Relaxed point defects in Nb3Ni2Si (Fd-3m)

Each is one defect in a periodic cell, named by the atoms that it adds and removes. Nearby atoms may have rearranged, and its site needn't be the most stable one. Unless it was free, the lattice is the bulk crystal's, which may come from another functional.

One Nb vacancy (Nb47Ni32Si16), relaxed in r2SCAN:
95
Lattice="0 11.1528 0 -11.1528 0 0 0 0 11.1528" pbc="T T T"
Si -5.604 0.101 0.042
Si -11.134 5.571 0.003
Si -8.363 8.391 0.026
Ni -3.282 0.492 0.483
Ni -8.813 6.047 0.476
Ni -10.663 7.896 0.496
Nb -6.955 4.075 0.787
Nb -1.388 9.751 0.868
Nb -9.702 3.577 1.333
Ni -7.423 1.369 1.419
Nb -0.884 1.401 1.387
Nb -4.239 4.669 1.357
Nb -6.436 6.96 1.39
Nb -1.907 6.952 1.409
Nb -4.2 9.271 1.384
Nb -9.722 10.346 1.443
Nb -1.395 4.175 1.904
Nb -6.986 9.823 1.928
Ni -5.094 0.475 2.313
Ni -3.282 2.305 2.296
Ni -10.657 6.03 2.293
Ni -8.823 7.883 2.312
Si -5.604 2.746 2.687
Si -8.354 5.537 2.746
Si -2.786 0.003 2.785
Si -11.141 8.366 2.785
Ni -7.864 3.205 3.201
Ni -6.073 5.077 3.257
Ni -2.323 8.843 3.259
Ni -0.489 10.667 3.274
Nb -9.722 1.345 3.595
Nb -4.181 6.959 3.658
Nb -6.986 0.86 4.117
Nb -10.273 4.14 4.138
Nb -3.685 4.184 4.144
Nb -1.388 1.92 4.19
Nb -1.387 6.447 4.182
Nb -6.972 7.47 4.174
Nb -9.234 9.72 4.221
Nb -4.724 9.744 4.197
Nb -4.2 1.404 4.67
Nb -9.764 6.939 4.694
Ni -6.056 3.238 5.051
Ni -7.876 5.073 5.073
Ni -0.481 8.84 5.101
Ni -2.323 10.682 5.098
Si -8.363 2.762 5.55
Si -11.141 0.003 5.575
Si -5.577 5.57 5.572
Si -2.796 8.368 5.573
Ni -10.663 2.292 6.045
Ni -8.823 0.476 6.058
Ni -3.27 6.051 6.053
Ni -5.109 7.88 6.061
Nb -1.399 4.173 6.445
Nb -6.972 9.767 6.471
Nb -9.776 4.701 6.928
Nb -6.436 1.398 6.981
Nb -1.907 1.379 6.989
Nb -4.173 3.653 6.951
Nb -7.51 6.963 6.978
Nb -0.89 6.971 6.97
Nb -9.764 9.247 7.002
Nb -4.181 10.283 6.982
Nb -6.965 4.176 7.451
Nb -1.387 9.759 7.494
Ni -10.657 0.495 7.91
Ni -8.813 2.312 7.894
Ni -5.098 6.041 7.9
Ni -3.27 7.887 7.89
Si -8.354 0.042 8.403
Si -11.134 2.785 8.37
Si -2.814 5.562 8.378
Si -5.577 8.368 8.371
Ni -2.309 3.269 8.833
Ni -0.49 5.105 8.836
Ni -7.876 8.868 8.868
Ni -6.073 10.684 8.863
Nb -9.776 7.013 9.24
Nb -4.239 1.431 9.272
Nb -9.241 4.253 9.687
Nb -1.395 0.884 9.766
Nb -4.777 4.139 9.801
Nb -6.965 6.49 9.765
Nb -1.399 7.496 9.768
Nb -10.273 9.803 9.801
Nb -3.685 9.796 9.757
Nb -6.955 2.001 9.866
Nb -4.173 6.99 10.288
Nb -9.702 1.455 10.364
Ni -0.49 3.281 10.66
Ni -2.309 5.108 10.672
Ni -6.056 8.89 10.702
Ni -7.864 10.74 10.736
Si -2.824 2.798 11.143

One Ni vacancy (Nb48Ni31Si16), relaxed in r2SCAN:
95
Lattice="0 11.1528 0 -11.1528 0 0 0 0 11.1528" pbc="T T T"
Si -5.592 0.014 0.014
Si -2.783 2.794 0.002
Si -11.139 5.561 0.014
Si -8.359 8.37 0.002
Ni -3.27 0.482 0.482
Ni -5.087 2.304 0.471
Ni -8.848 6.066 0.471
Ni -10.671 7.883 0.482
Nb -6.984 4.169 0.87
Nb -1.389 9.764 0.874
Nb -0.893 1.39 1.39
Nb -4.197 4.693 1.397
Nb -6.46 6.955 1.397
Nb -1.913 6.974 1.392
Nb -4.179 9.24 1.392
Nb -9.763 10.26 1.39
Nb -7.543 1.45 1.45
Nb -9.702 3.61 1.45
Nb -1.394 4.184 1.923
Nb -6.969 9.759 1.923
Ni -5.087 0.471 2.304
Ni -3.283 2.315 2.315
Ni -10.682 6.066 2.304
Ni -8.838 7.87 2.315
Si -2.783 0.002 2.794
Si -5.628 2.785 2.785
Si -8.367 5.525 2.785
Si -11.151 8.37 2.794
Ni -6.058 5.094 3.272
Ni -2.304 8.849 3.269
Ni -0.457 10.696 3.276
Nb -9.702 1.45 3.61
Nb -4.176 6.977 3.654
Nb -6.984 0.87 4.169
Nb -1.394 1.923 4.184
Nb -10.283 4.169 4.169
Nb -3.683 4.176 4.176
Nb -1.388 6.454 4.188
Nb -6.977 7.47 4.176
Nb -9.23 9.759 4.184
Nb -4.699 9.765 4.188
Nb -4.197 1.397 4.693
Nb -9.756 6.955 4.693
Ni -6.058 3.272 5.094
Ni -7.88 5.094 5.094
Ni -0.471 8.847 5.099
Ni -2.306 10.681 5.099
Si -8.367 2.785 5.525
Si -11.139 0.014 5.561
Si -5.578 5.575 5.575
Si -2.789 8.364 5.576
Ni -3.27 6.049 6.049
Ni -5.104 7.883 6.049
Ni -8.848 0.471 6.066
Ni -10.682 2.304 6.066
Nb -1.388 4.188 6.454
Nb -6.965 9.765 6.454
Nb -6.46 1.397 6.955
Nb -1.913 1.392 6.974
Nb -4.176 3.654 6.977
Nb -9.756 4.693 6.955
Nb -7.499 6.977 6.977
Nb -0.876 6.972 6.972
Nb -9.761 9.24 6.974
Nb -4.181 10.277 6.972
Nb -6.977 4.176 7.47
Nb -1.392 9.761 7.487
Ni -10.671 0.482 7.883
Ni -8.838 2.315 7.87
Ni -5.104 6.049 7.883
Ni -3.268 7.885 7.885
Si -8.359 0.002 8.37
Si -11.151 2.794 8.37
Si -2.789 5.576 8.364
Si -5.576 8.364 8.364
Ni -2.304 3.269 8.849
Ni -0.471 5.099 8.847
Ni -7.884 8.849 8.849
Ni -6.054 10.681 8.847
Nb -4.179 1.392 9.24
Nb -9.761 6.974 9.24
Nb -1.389 0.874 9.764
Nb -6.969 1.923 9.759
Nb -9.23 4.184 9.759
Nb -4.699 4.188 9.765
Nb -6.965 6.454 9.765
Nb -1.392 7.487 9.761
Nb -10.279 9.764 9.764
Nb -3.666 9.761 9.761
Nb -9.763 1.39 10.26
Nb -4.181 6.972 10.277
Ni -0.457 3.276 10.696
Ni -2.306 5.099 10.681
Ni -6.054 8.847 10.681
Ni -7.877 10.696 10.696

One Si vacancy (Nb48Ni32Si15), relaxed in r2SCAN:
95
Lattice="0 11.1528 0 -11.1528 0 0 0 0 11.1528" pbc="T T T"
Si -5.576 0 0
Si -2.795 2.795 0
Si 0 5.576 0
Si -8.358 8.358 0
Ni -3.268 0.483 0.483
Ni -5.095 2.309 0.471
Ni -8.844 6.058 0.471
Ni -10.67 7.884 0.483
Nb -6.979 4.173 0.86
Nb -1.396 9.757 0.881
Nb -7.497 1.386 1.386
Nb -0.881 1.396 1.396
Nb -9.767 3.656 1.386
Nb -4.189 4.711 1.407
Nb -6.442 6.964 1.407
Nb -1.921 6.966 1.406
Nb -4.187 9.232 1.406
Nb -9.757 10.271 1.396
Nb -1.406 4.187 1.921
Nb -6.966 9.747 1.921
Ni -5.095 0.471 2.309
Ni -3.275 2.32 2.32
Ni -10.682 6.058 2.309
Ni -8.833 7.878 2.32
Si -2.795 0 2.795
Si -5.596 2.772 2.772
Si -8.381 5.557 2.772
Si 0 8.358 2.795
Ni -7.895 3.257 3.257
Ni -6.065 5.088 3.292
Ni -2.32 8.833 3.275
Ni -0.483 10.67 3.268
Nb -9.767 1.386 3.656
Nb -4.2 6.952 3.758
Nb -6.979 0.86 4.173
Nb -1.406 1.921 4.187
Nb -10.293 4.173 4.173
Nb -3.758 4.2 4.2
Nb -1.407 6.442 4.189
Nb -6.952 7.395 4.2
Nb -9.232 9.747 4.187
Nb -4.711 9.745 4.189
Nb -4.189 1.407 4.711
Nb -9.745 6.964 4.711
Ni -6.065 3.292 5.088
Ni -7.861 5.088 5.088
Ni -0.471 8.844 5.095
Ni -2.309 10.682 5.095
Si 0 0 5.576
Si -8.381 2.772 5.557
Si -2.772 8.381 5.596
Ni -8.844 0.471 6.058
Ni -10.682 2.309 6.058
Ni -3.292 6.065 6.065
Ni -5.088 7.861 6.065
Nb -1.407 4.189 6.442
Nb -6.964 9.745 6.442
Nb -6.442 1.407 6.964
Nb -1.921 1.406 6.966
Nb -4.2 3.758 6.952
Nb -9.745 4.711 6.964
Nb -7.395 6.952 6.952
Nb -0.86 6.979 6.979
Nb -9.747 9.232 6.966
Nb -4.173 10.293 6.979
Nb -6.952 4.2 7.395
Nb -1.386 9.767 7.497
Ni -10.67 0.483 7.884
Ni -8.833 2.32 7.878
Ni -5.088 6.065 7.861
Ni -3.257 7.895 7.895
Si -8.358 0 8.358
Si 0 2.795 8.358
Si -2.772 5.596 8.381
Si -5.557 8.381 8.381
Ni -2.32 3.275 8.833
Ni -0.471 5.095 8.844
Ni -7.878 8.833 8.833
Ni -6.058 10.682 8.844
Nb -4.187 1.406 9.232
Nb -9.747 6.966 9.232
Nb -6.966 1.921 9.747
Nb -9.232 4.187 9.747
Nb -4.711 4.189 9.745
Nb -6.964 6.442 9.745
Nb -1.396 0.881 9.757
Nb -1.386 7.497 9.767
Nb -10.271 9.757 9.757
Nb -3.656 9.767 9.767
Nb -9.757 1.396 10.271
Nb -4.173 6.979 10.293
Ni -0.483 3.268 10.67
Ni -2.309 5.095 10.682
Ni -6.058 8.844 10.682
Ni -7.884 10.67 10.67
